Relaxed structures: Pm-3m LaPd3(110) on I41/amd TiO2(101)

3 cells of LaPd3(110) on 4 of TiO2(101), with [1-11] along [010]; the film is strained by +4.5% and −0.1% in the plane and −1.5% along its normal. The learned potential PET-MAD placed the film on the substrate, for up to three pairs of terminations. DFT then relaxed up to 6 Å on each side of the interface, with the rest of the substrate held and the rest of the film rigid, and the same atoms of each slab alone.

The interface (12 La, 96 O, 36 Pd and 48 Ti atoms), relaxed in r2SCAN+rVV10:
192
Lattice="-7.5706 0 0 0 -10.2416 0 0 0 46.08" pbc="T T F"
O -3.79 -9.292 7.139
O -0.004 -9.292 7.139
O -5.682 -4.171 7.139
O -1.897 -4.171 7.139
O -5.68 -7.179 7.772
O -1.895 -7.179 7.772
O -3.788 -2.058 7.772
O -0.002 -2.058 7.772
Ti -3.789 -7.681 7.994
Ti -0.004 -7.681 7.994
Ti -5.682 -2.56 7.994
Ti -1.896 -2.56 7.994
O -3.788 -5.726 8.544
O -0.003 -5.726 8.544
O -5.681 -0.605 8.544
O -1.896 -0.605 8.544
Ti -5.687 -5.349 8.562
Ti -1.901 -5.349 8.562
Ti -3.794 -0.228 8.562
Ti -0.009 -0.228 8.562
O -3.787 -8.616 9.503
O -0.002 -8.616 9.503
O -5.68 -3.495 9.503
O -1.895 -3.495 9.503
O -5.679 -5.74 10.601
O -1.894 -5.74 10.601
O -3.787 -0.619 10.601
O -0.001 -0.619 10.601
Ti -7.567 -9.104 11.398
Ti -3.781 -9.104 11.398
Ti -5.674 -3.983 11.398
Ti -1.889 -3.983 11.398
O -5.678 -8.701 11.524
O -1.893 -8.701 11.524
O -3.785 -3.581 11.524
O 0 -3.581 11.524
O -3.785 -7.223 12.079
O 0 -7.223 12.079
O -5.678 -2.102 12.079
O -1.893 -2.102 12.079
Ti -5.678 -6.856 12.225
Ti -1.893 -6.856 12.225
Ti -3.785 -1.735 12.225
Ti 0 -1.735 12.225
O -3.785 -10.133 12.959
O 0 -10.133 12.959
O -5.678 -5.012 12.959
O -1.893 -5.012 12.959
O -5.678 -7.189 14.13
O -1.893 -7.189 14.13
O -3.785 -2.068 14.13
O 0 -2.068 14.13
Ti -5.678 -5.345 14.863
Ti -1.893 -5.345 14.863
Ti -3.785 -0.224 14.863
Ti 0 -0.224 14.863
O -5.678 -10.099 15.009
O -1.893 -10.099 15.009
O -3.785 -4.978 15.009
O 0 -4.978 15.009
O -3.785 -8.622 15.597
O 0 -8.622 15.597
O -5.678 -3.501 15.597
O -1.893 -3.501 15.597
Ti -5.678 -8.255 15.742
Ti -1.893 -8.255 15.742
Ti -3.785 -3.134 15.742
Ti 0 -3.134 15.742
O -5.678 -6.411 16.476
O -1.893 -6.411 16.476
O -3.785 -1.291 16.476
O 0 -1.291 16.476
O -5.678 -8.588 17.647
O -1.893 -8.588 17.647
O -3.785 -3.467 17.647
O 0 -3.467 17.647
Ti -5.678 -6.744 18.38
Ti -1.893 -6.744 18.38
Ti -3.785 -1.623 18.38
Ti 0 -1.623 18.38
O -3.785 -6.377 18.526
O 0 -6.377 18.526
O -5.678 -1.256 18.526
O -1.893 -1.256 18.526
O -3.785 -10.021 19.114
O 0 -10.021 19.114
O -5.678 -4.9 19.114
O -1.893 -4.9 19.114
Ti -5.678 -9.654 19.26
Ti -1.893 -9.654 19.26
Ti -3.785 -4.533 19.26
Ti 0 -4.533 19.26
O -5.678 -7.81 19.993
O -1.893 -7.81 19.993
O -3.785 -2.69 19.993
O 0 -2.69 19.993
O -5.678 -9.987 21.164
O -1.893 -9.987 21.164
O -3.785 -4.866 21.164
O 0 -4.866 21.164
Ti -5.678 -8.143 21.898
Ti -1.893 -8.143 21.898
Ti -3.785 -3.022 21.898
Ti 0 -3.022 21.898
O -3.792 -7.782 22.048
O -0.004 -7.789 22.042
O -1.882 -2.666 22.038
O -5.669 -2.67 22.071
O -5.681 -6.305 22.632
O -1.905 -6.303 22.615
O -3.779 -1.179 22.566
Ti -3.791 -5.925 22.707
Ti -0.01 -5.92 22.713
O -7.554 -1.193 22.686
Ti -1.879 -0.812 22.695
Ti -5.649 -0.791 22.759
O -5.681 -9.247 23.547
O -1.911 -9.228 23.51
O -7.559 -4.128 23.52
O -3.755 -4.129 23.553
O -0.064 -6.338 24.619
O -2.008 -1.197 24.598
O -3.821 -6.36 24.679
O -5.46 -1.208 24.749
Ti -1.895 -9.6 25.398
Ti -7.541 -4.517 25.448
Ti -3.811 -4.536 25.436
Ti -5.691 -9.661 25.475
O -7.566 -9.202 25.502
O -3.792 -9.242 25.643
O -5.64 -4.057 25.575
O -1.907 -4.186 25.651
O -0.001 -2.609 26.076
Ti -1.936 -2.197 26.126
O -1.89 -7.74 26.238
Ti -3.742 -7.352 26.194
Ti -7.528 -7.322 26.157
Ti -5.672 -2.2 26.336
O -5.671 -7.855 26.531
O -3.744 -2.764 26.532
O -1.788 -0.495 26.945
O -7.276 -5.655 26.957
O -3.907 -5.701 27.14
O -6.045 -0.478 27.07
Pd -0.609 -3.078 28.149
Pd -1.29 -7.535 28.417
Pd -4.681 -0.922 28.801
La -5.561 -6.94 28.92
La -3.187 -3.937 28.86
La -0.357 -0.226 28.856
Pd -3.39 -8.884 29.274
Pd -5.892 -3.213 29.289
Pd -0.255 -5.321 29.543
Pd -2.731 -6.387 30.619
Pd -2.836 -1.214 30.681
Pd -5.612 -9.597 30.773
Pd -0.265 -7.999 30.784
Pd -0.635 -2.78 30.783
Pd -5.021 -4.968 30.963
La -5.418 -2.018 31.984
La -2.886 -8.895 32.113
Pd -2.87 -3.744 32.114
Pd -0.382 -0.32 32.084
Pd -5.437 -7.275 32.189
La -0.346 -5.426 32.253
Pd -5.424 -9.73 33.613
Pd -0.375 -8.023 33.611
Pd -2.9 -6.316 33.613
Pd -5.422 -4.609 33.611
Pd -0.377 -2.902 33.613
Pd -2.898 -1.195 33.611
La -5.428 -7.178 35.039
La -2.905 -3.764 35.039
La -0.381 -0.35 35.039
Pd -2.925 -8.855 35.103
Pd -0.401 -5.441 35.103
Pd -5.448 -2.027 35.103
Pd -0.465 -7.974 36.41
Pd -5.512 -4.561 36.41
Pd -2.989 -1.147 36.41
Pd -5.352 -9.763 36.572
Pd -2.828 -6.349 36.572
Pd -0.305 -2.935 36.572
Pd -5.248 -7.222 37.807
Pd -2.724 -3.808 37.807
Pd -0.2 -0.394 37.807
La -2.803 -8.89 38.106
La -0.279 -5.476 38.106
La -5.326 -2.063 38.106
Pd -7.398 -8.268 38.985
Pd -4.875 -4.854 38.985
Pd -2.351 -1.44 38.985

The strained slab of Pm-3m LaPd3(110) alone (12 La and 36 Pd atoms), relaxed in r2SCAN+rVV10:
48
Lattice="-7.5706 0 0 0 -10.2416 0 0 0 25.6" pbc="T T F"
Pd -0.709 -2.956 7.305
Pd -1.104 -7.634 7.701
Pd -4.632 -0.987 8.282
La -3.043 -3.695 8.413
Pd -5.919 -3.274 8.426
La -0.391 -0.27 8.44
La -5.462 -7.198 8.507
Pd -3.149 -8.996 8.681
Pd -0.182 -5.331 8.688
Pd -2.702 -6.378 9.815
Pd -5.553 -9.605 10.117
Pd -0.248 -8.02 10.14
Pd -0.499 -2.84 10.073
Pd -2.699 -1.221 10.103
Pd -5.039 -4.937 10.215
La -5.375 -2.078 11.323
Pd -2.822 -3.79 11.43
Pd -0.31 -0.348 11.44
La -2.846 -8.873 11.511
Pd -5.382 -7.25 11.521
La -0.301 -5.439 11.508
Pd -5.375 -9.748 12.94
Pd -0.326 -8.041 12.938
Pd -2.851 -6.334 12.94
Pd -5.373 -4.627 12.938
Pd -0.328 -2.921 12.94
Pd -2.849 -1.213 12.938
Pd -2.876 -8.873 14.43
La -5.379 -7.196 14.366
Pd -0.352 -5.459 14.43
La -2.856 -3.782 14.366
Pd -5.399 -2.045 14.43
La -0.332 -0.368 14.366
Pd -0.416 -7.993 15.737
Pd -5.463 -4.579 15.737
Pd -2.939 -1.165 15.737
Pd -5.303 -9.781 15.899
Pd -2.779 -6.367 15.899
Pd -0.256 -2.953 15.899
Pd -5.199 -7.24 17.135
Pd -2.675 -3.826 17.135
Pd -0.151 -0.412 17.135
La -2.754 -8.909 17.434
La -0.23 -5.495 17.434
La -5.277 -2.081 17.434
Pd -7.349 -8.286 18.312
Pd -4.826 -4.872 18.312
Pd -2.302 -1.458 18.312

The interface (12 La, 96 O, 36 Pd and 48 Ti atoms), relaxed in r2SCAN+rVV10:
192
Lattice="-7.5706 0 0 0 -10.2416 0 0 0 44.8" pbc="T T F"
O -3.79 -9.292 6.634
O -0.004 -9.292 6.634
O -5.682 -4.171 6.634
O -1.897 -4.171 6.634
O -5.68 -7.179 7.267
O -1.895 -7.179 7.267
O -3.788 -2.058 7.267
O -0.002 -2.058 7.267
Ti -3.789 -7.681 7.489
Ti -0.004 -7.681 7.489
Ti -5.682 -2.56 7.489
Ti -1.896 -2.56 7.489
O -3.788 -5.726 8.039
O -0.003 -5.726 8.039
O -5.681 -0.605 8.039
O -1.896 -0.605 8.039
Ti -5.687 -5.349 8.057
Ti -1.901 -5.349 8.057
Ti -3.794 -0.228 8.057
Ti -0.009 -0.228 8.057
O -3.787 -8.616 8.998
O -0.002 -8.616 8.998
O -5.68 -3.495 8.998
O -1.895 -3.495 8.998
O -5.679 -5.74 10.095
O -1.894 -5.74 10.095
O -3.787 -0.619 10.095
O -0.001 -0.619 10.095
Ti -7.567 -9.104 10.893
Ti -3.781 -9.104 10.893
Ti -5.674 -3.983 10.893
Ti -1.889 -3.983 10.893
O -5.678 -8.701 11.019
O -1.893 -8.701 11.019
O -3.785 -3.581 11.019
O 0 -3.581 11.019
O -3.785 -7.223 11.574
O 0 -7.223 11.574
O -5.678 -2.102 11.574
O -1.893 -2.102 11.574
Ti -5.678 -6.856 11.72
Ti -1.893 -6.856 11.72
Ti -3.785 -1.735 11.72
Ti 0 -1.735 11.72
O -3.785 -10.133 12.454
O 0 -10.133 12.454
O -5.678 -5.012 12.454
O -1.893 -5.012 12.454
O -5.678 -7.189 13.625
O -1.893 -7.189 13.625
O -3.785 -2.068 13.625
O 0 -2.068 13.625
Ti -5.678 -5.345 14.358
Ti -1.893 -5.345 14.358
Ti -3.785 -0.224 14.358
Ti 0 -0.224 14.358
O -5.678 -10.099 14.504
O -1.893 -10.099 14.504
O -3.785 -4.978 14.504
O 0 -4.978 14.504
O -3.785 -8.622 15.091
O 0 -8.622 15.091
O -5.678 -3.501 15.091
O -1.893 -3.501 15.091
Ti -5.678 -8.255 15.237
Ti -1.893 -8.255 15.237
Ti -3.785 -3.134 15.237
Ti 0 -3.134 15.237
O -5.678 -6.411 15.971
O -1.893 -6.411 15.971
O -3.785 -1.291 15.971
O 0 -1.291 15.971
O -5.678 -8.588 17.142
O -1.893 -8.588 17.142
O -3.785 -3.467 17.142
O 0 -3.467 17.142
Ti -5.678 -6.744 17.875
Ti -1.893 -6.744 17.875
Ti -3.785 -1.623 17.875
Ti 0 -1.623 17.875
O -3.785 -6.377 18.021
O 0 -6.377 18.021
O -5.678 -1.256 18.021
O -1.893 -1.256 18.021
O -3.785 -10.021 18.609
O 0 -10.021 18.609
O -5.678 -4.9 18.609
O -1.893 -4.9 18.609
Ti -5.678 -9.654 18.755
Ti -1.893 -9.654 18.755
Ti -3.785 -4.533 18.755
Ti 0 -4.533 18.755
O -5.678 -7.81 19.488
O -1.893 -7.81 19.488
O -3.785 -2.69 19.488
O 0 -2.69 19.488
O -5.678 -9.987 20.659
O -1.893 -9.987 20.659
O -3.785 -4.866 20.659
O 0 -4.866 20.659
Ti -5.678 -8.143 21.393
Ti -1.893 -8.143 21.393
Ti -3.785 -3.022 21.393
Ti 0 -3.022 21.393
O -7.567 -7.784 21.517
O -5.68 -2.671 21.53
O -3.785 -7.808 21.582
O -1.897 -2.688 21.567
O -5.673 -6.316 22.144
O -1.897 -6.292 22.066
O -3.785 -1.179 22.115
O -0.006 -1.195 22.105
Ti -7.567 -5.945 22.151
Ti -3.777 -5.915 22.236
Ti -5.688 -0.811 22.187
Ti -1.897 -0.81 22.212
O -5.738 -9.268 23.05
O -7.538 -4.13 23.049
O -1.827 -9.257 23.052
O -3.844 -4.133 23.074
O -0.099 -6.385 24.05
O -5.683 -1.289 24.098
O -3.674 -6.373 24.184
O -1.893 -1.287 24.162
Ti -1.927 -9.72 24.928
Ti -0.045 -4.525 24.901
Ti -5.664 -9.675 24.951
Ti -3.794 -4.565 24.989
O -3.779 -9.294 25.079
O -1.912 -4.2 25.163
O -0.007 -9.383 25.278
O -5.71 -4.251 25.287
Ti -7.561 -7.392 25.494
Ti -5.712 -2.265 25.595
O -5.687 -7.812 25.683
Ti -3.787 -7.394 25.714
Ti -1.86 -2.282 25.706
O -0.003 -2.72 25.772
O -1.868 -7.909 25.916
O -3.804 -2.743 25.949
O -0.002 -5.841 26.48
O -5.517 -0.655 26.499
O -3.928 -5.722 26.577
O -2.032 -0.583 26.597
La -5.921 -5.289 28.056
La -1.203 -8.901 28.222
La -3.743 -1.535 28.229
Pd -3.523 -7.065 28.442
Pd -1.151 -3.384 28.473
Pd -6.417 -0.115 28.531
Pd -6.203 -7.748 29.708
Pd -1.063 -6.115 29.741
Pd -6.112 -2.732 29.686
Pd -3.659 -9.44 29.817
Pd -3.615 -4.29 29.751
Pd -1.219 -0.944 29.885
Pd -6.135 -5.22 31.121
Pd -1.112 -8.61 31.187
Pd -3.686 -1.794 31.193
La -3.649 -6.879 31.29
La -1.102 -3.552 31.259
La -6.185 -0.095 31.317
Pd -6.198 -7.74 32.642
Pd -1.072 -6.093 32.649
Pd -6.141 -2.687 32.641
Pd -3.619 -9.49 32.662
Pd -3.691 -4.331 32.654
Pd -1.162 -0.943 32.685
Pd -3.651 -6.921 34.123
Pd -1.127 -3.507 34.123
Pd -6.174 -0.093 34.123
La -1.126 -8.629 34.182
La -6.173 -5.215 34.182
La -3.65 -1.801 34.182
Pd -3.715 -9.442 35.492
Pd -6.104 -7.813 35.49
Pd -1.191 -6.029 35.492
Pd -3.581 -4.399 35.49
Pd -6.238 -2.615 35.492
Pd -1.057 -0.985 35.49
Pd -1.126 -8.626 37.014
Pd -6.173 -5.212 37.014
Pd -3.65 -1.798 37.014
La -3.654 -6.922 37.195
La -1.13 -3.508 37.195
La -6.178 -0.094 37.195
Pd -3.541 -9.552 38.202
Pd -6.289 -7.703 38.198
Pd -1.017 -6.138 38.202
Pd -3.765 -4.289 38.198
Pd -6.064 -2.724 38.202
Pd -1.242 -0.875 38.198

The strained slab of Pm-3m LaPd3(110) alone (12 La and 36 Pd atoms), relaxed in r2SCAN+rVV10:
48
Lattice="-7.5706 0 0 0 -10.2416 0 0 0 23.04" pbc="T T F"
La -1.131 -8.633 6.62
La -6.178 -5.22 6.62
La -3.655 -1.806 6.62
Pd -3.657 -6.928 6.768
Pd -1.133 -3.514 6.768
Pd -6.18 -0.1 6.768
Pd -3.63 -9.515 7.935
Pd -6.206 -7.754 7.935
Pd -1.106 -6.101 7.935
Pd -3.682 -4.34 7.935
Pd -6.153 -2.687 7.935
Pd -1.159 -0.926 7.935
Pd -1.132 -8.635 9.425
Pd -6.179 -5.221 9.425
Pd -3.656 -1.807 9.425
La -3.655 -6.928 9.533
La -1.132 -3.514 9.533
La -6.179 -0.1 9.533
Pd -3.633 -9.51 10.894
Pd -6.2 -7.759 10.893
Pd -1.11 -6.096 10.894
Pd -3.677 -4.345 10.893
Pd -6.157 -2.682 10.894
Pd -1.153 -0.931 10.893
La -1.131 -8.635 12.429
Pd -3.656 -6.927 12.37
La -6.178 -5.221 12.429
Pd -1.132 -3.513 12.37
La -3.655 -1.807 12.429
Pd -6.179 -0.099 12.37
Pd -3.72 -9.448 13.739
Pd -6.11 -7.819 13.737
Pd -1.196 -6.035 13.739
Pd -3.586 -4.405 13.737
Pd -6.243 -2.621 13.739
Pd -1.062 -0.991 13.737
Pd -1.131 -8.632 15.261
Pd -6.178 -5.218 15.261
Pd -3.655 -1.804 15.261
La -3.659 -6.928 15.443
La -1.135 -3.514 15.443
La -6.183 -0.101 15.443
Pd -3.546 -9.558 16.449
Pd -6.294 -7.709 16.445
Pd -1.022 -6.144 16.449
Pd -3.77 -4.295 16.445
Pd -6.07 -2.73 16.449
Pd -1.246 -0.881 16.445

The interface (12 La, 96 O, 36 Pd and 48 Ti atoms), relaxed in r2SCAN+rVV10:
192
Lattice="-7.5706 0 0 0 -10.2416 0 0 0 44.8" pbc="T T F"
O -3.79 -9.292 6.695
O -0.004 -9.292 6.695
O -5.682 -4.171 6.695
O -1.897 -4.171 6.695
O -5.68 -7.179 7.327
O -1.895 -7.179 7.327
O -3.788 -2.058 7.327
O -0.002 -2.058 7.327
Ti -3.789 -7.681 7.549
Ti -0.004 -7.681 7.549
Ti -5.682 -2.56 7.549
Ti -1.896 -2.56 7.549
O -3.788 -5.726 8.099
O -0.003 -5.726 8.099
Ti -5.687 -5.349 8.117
Ti -1.901 -5.349 8.117
O -5.681 -0.605 8.099
O -1.896 -0.605 8.099
Ti -3.794 -0.228 8.117
Ti -0.009 -0.228 8.117
O -3.787 -8.616 9.058
O -0.002 -8.616 9.058
O -5.68 -3.495 9.058
O -1.895 -3.495 9.058
O -5.679 -5.74 10.156
O -1.894 -5.74 10.156
O -3.787 -0.619 10.156
O -0.001 -0.619 10.156
Ti -7.567 -9.104 10.953
Ti -3.781 -9.104 10.953
Ti -5.674 -3.983 10.953
Ti -1.889 -3.983 10.953
O -5.678 -8.701 11.079
O -1.893 -8.701 11.079
O -3.785 -3.581 11.079
O 0 -3.581 11.079
O -3.785 -7.223 11.634
O 0 -7.223 11.634
O -5.678 -2.102 11.634
O -1.893 -2.102 11.634
Ti -5.678 -6.856 11.78
Ti -1.893 -6.856 11.78
Ti -3.785 -1.735 11.78
Ti 0 -1.735 11.78
O -3.785 -10.133 12.514
O 0 -10.133 12.514
O -5.678 -5.012 12.514
O -1.893 -5.012 12.514
O -5.678 -7.189 13.685
O -1.893 -7.189 13.685
O -3.785 -2.068 13.685
O 0 -2.068 13.685
Ti -5.678 -5.345 14.418
Ti -1.893 -5.345 14.418
Ti -3.785 -0.224 14.418
Ti 0 -0.224 14.418
O -5.678 -10.099 14.564
O -1.893 -10.099 14.564
O -3.785 -4.978 14.564
O 0 -4.978 14.564
O -3.785 -8.622 15.152
O 0 -8.622 15.152
O -5.678 -3.501 15.152
O -1.893 -3.501 15.152
Ti -5.678 -8.255 15.298
Ti -1.893 -8.255 15.298
Ti -3.785 -3.134 15.298
Ti 0 -3.134 15.298
O -5.678 -6.411 16.031
O -1.893 -6.411 16.031
O -3.785 -1.291 16.031
O 0 -1.291 16.031
O -5.678 -8.588 17.202
O -1.893 -8.588 17.202
O -3.785 -3.467 17.202
O 0 -3.467 17.202
Ti -5.678 -6.744 17.936
Ti -1.893 -6.744 17.936
Ti -3.785 -1.623 17.936
Ti 0 -1.623 17.936
O -3.785 -6.377 18.082
O 0 -6.377 18.082
O -5.678 -1.256 18.082
O -1.893 -1.256 18.082
O -3.785 -10.021 18.669
O 0 -10.021 18.669
O -5.678 -4.9 18.669
O -1.893 -4.9 18.669
Ti -5.678 -9.654 18.815
Ti -1.893 -9.654 18.815
Ti -3.785 -4.533 18.815
Ti 0 -4.533 18.815
O -5.678 -7.81 19.548
O -1.893 -7.81 19.548
O -3.785 -2.69 19.548
O 0 -2.69 19.548
O -5.678 -9.987 20.719
O -1.893 -9.987 20.719
O -3.785 -4.866 20.719
O 0 -4.866 20.719
Ti -5.678 -8.143 21.453
Ti -1.893 -8.143 21.453
Ti -3.785 -3.022 21.453
Ti 0 -3.022 21.453
O -3.786 -7.784 21.603
O -0.004 -7.777 21.598
O -5.675 -2.66 21.602
O -1.892 -2.658 21.579
O -5.686 -6.298 22.154
O -1.896 -6.312 22.218
O -7.566 -1.183 22.174
O -3.787 -1.183 22.189
Ti -7.568 -5.907 22.292
Ti -3.791 -5.918 22.285
Ti -5.678 -0.793 22.303
Ti -1.889 -0.806 22.254
O -5.693 -9.239 23.087
O -1.869 -9.247 23.066
O -3.774 -4.113 23.076
O 0 -4.113 23.073
O -7.526 -6.311 24.247
O -3.905 -6.324 24.197
O -1.874 -1.238 24.165
O -5.692 -1.201 24.256
Ti -5.647 -9.603 25.03
Ti -1.884 -9.588 24.981
Ti -3.805 -4.485 25.008
Ti -0.008 -4.495 25.028
O -3.768 -9.189 25.058
O -5.691 -4.065 25.149
O -1.899 -4.064 25.07
O -7.557 -9.2 25.163
Ti -1.934 -2.182 25.692
Ti -7.561 -7.321 25.793
Ti -3.744 -7.297 25.752
Ti -5.727 -2.173 25.841
O -5.651 -7.785 25.933
O -1.881 -7.77 25.913
O -3.799 -2.66 25.947
O -0.04 -2.644 25.985
O -3.608 -5.612 26.523
O -1.978 -0.497 26.473
O -0.03 -5.519 26.607
O -5.604 -0.449 26.624
Pd -4.934 -8.05 28.147
Pd -4.655 -3.149 28.152
Pd -7.469 -1.369 28.179
Pd -7.247 -6.796 28.303
Pd -2.574 -4.778 28.252
Pd -2.117 -10.045 28.417
La -7.414 -4.018 29.022
La -4.831 -0.505 29.086
La -2.322 -7.364 29.305
Pd -7.334 -9.139 29.549
Pd -4.917 -5.623 29.523
Pd -2.261 -2.315 29.495
Pd -4.829 -8.236 30.871
Pd -2.227 -4.842 30.927
Pd -4.948 -3.057 30.854
Pd -7.316 -1.46 30.896
Pd -2.462 -9.856 31.011
Pd -7.43 -6.473 30.963
La -7.384 -9.097 32.316
Pd -2.345 -7.344 32.322
La -4.858 -5.638 32.303
Pd -7.365 -3.953 32.265
La -2.34 -2.251 32.287
Pd -4.882 -0.552 32.281
Pd -2.335 -9.936 33.777
Pd -4.861 -8.218 33.772
Pd -7.382 -6.522 33.777
Pd -2.338 -4.804 33.772
Pd -4.858 -3.108 33.777
Pd -7.385 -1.39 33.772
La -2.345 -7.37 35.191
La -7.392 -3.956 35.191
La -4.868 -0.542 35.191
Pd -7.389 -9.075 35.292
Pd -4.865 -5.661 35.292
Pd -2.341 -2.247 35.292
Pd -2.289 -9.97 36.759
Pd -4.913 -8.181 36.754
Pd -7.336 -6.556 36.759
Pd -2.39 -4.767 36.754
Pd -4.812 -3.142 36.759
Pd -7.437 -1.353 36.754
Pd -2.341 -7.371 37.935
Pd -7.388 -3.957 37.935
Pd -4.865 -0.543 37.935
La -7.386 -9.073 38.127
La -4.862 -5.659 38.127
La -2.339 -2.245 38.127

The strained slab of Pm-3m LaPd3(110) alone (12 La and 36 Pd atoms), relaxed in r2SCAN+rVV10:
48
Lattice="-7.5706 0 0 0 -10.2416 0 0 0 23.04" pbc="T T F"
Pd -2.228 -9.996 6.567
Pd -4.996 -8.157 6.567
Pd -7.275 -6.583 6.567
Pd -2.472 -4.743 6.567
Pd -4.751 -3.169 6.567
Pd -7.519 -1.329 6.567
La -2.35 -7.371 7.596
La -7.397 -3.957 7.596
La -4.873 -0.543 7.596
Pd -7.397 -9.077 7.789
Pd -4.873 -5.663 7.789
Pd -2.349 -2.249 7.789
Pd -2.394 -9.898 9.27
Pd -4.822 -8.257 9.269
Pd -7.441 -6.484 9.27
Pd -2.299 -4.843 9.269
Pd -4.918 -3.071 9.27
Pd -7.346 -1.429 9.269
La -7.393 -9.077 10.625
Pd -2.345 -7.371 10.643
La -4.87 -5.663 10.625
Pd -7.392 -3.957 10.643
La -2.346 -2.249 10.625
Pd -4.869 -0.543 10.643
Pd -2.341 -9.938 12.108
Pd -4.868 -8.22 12.104
Pd -7.388 -6.524 12.108
Pd -2.344 -4.806 12.104
Pd -4.864 -3.11 12.108
Pd -7.391 -1.392 12.104
La -2.351 -7.372 13.522
La -7.398 -3.958 13.522
La -4.874 -0.544 13.522
Pd -7.395 -9.077 13.623
Pd -4.871 -5.663 13.623
Pd -2.348 -2.249 13.623
Pd -2.295 -9.972 15.09
Pd -4.92 -8.183 15.086
Pd -7.342 -6.558 15.09
Pd -2.396 -4.769 15.086
Pd -4.819 -3.144 15.09
Pd -7.443 -1.355 15.086
Pd -2.348 -7.373 16.266
Pd -7.395 -3.959 16.266
Pd -4.871 -0.545 16.266
La -7.392 -9.075 16.459
La -4.869 -5.661 16.459
La -2.345 -2.247 16.459
